Relaxed surfaces of YGa6 (P4/nbm)

Miller indices refer to the conventional cell with roughly a = 5.9 Å, c = 7.5 Å. A slab's termination, or an adsorbate's site, needn't be the most stable one. Unless it was free, the lattice is the bulk crystal's, which may come from another functional.

A (001) slab (24 Ga and 4 Y atoms), relaxed in RPBE:
28
Lattice="6.0577 0 0 0 6.0577 0 0 0 28.4022" pbc="T T F"
Ga 3.157 0.128 7.268
Ga 5.93 2.901 7.268
Ga 2.901 3.157 7.268
Ga 0.128 5.93 7.268
Ga 1.514 1.514 9.065
Ga 4.543 4.543 9.065
Y 4.543 1.514 10.269
Y 1.514 4.543 10.269
Ga 1.514 1.514 11.577
Ga 4.543 4.543 11.577
Ga 3.464 0.435 13.061
Ga 5.622 2.593 13.061
Ga 2.593 3.464 13.061
Ga 0.435 5.622 13.061
Ga 5.622 0.435 15.341
Ga 3.464 2.593 15.341
Ga 0.435 3.464 15.341
Ga 2.593 5.622 15.341
Ga 1.514 1.514 16.825
Ga 4.543 4.543 16.825
Y 4.543 1.514 18.133
Y 1.514 4.543 18.133
Ga 1.514 1.514 19.338
Ga 4.543 4.543 19.338
Ga 5.93 0.128 21.135
Ga 3.157 2.901 21.135
Ga 0.128 3.157 21.135
Ga 2.901 5.93 21.135
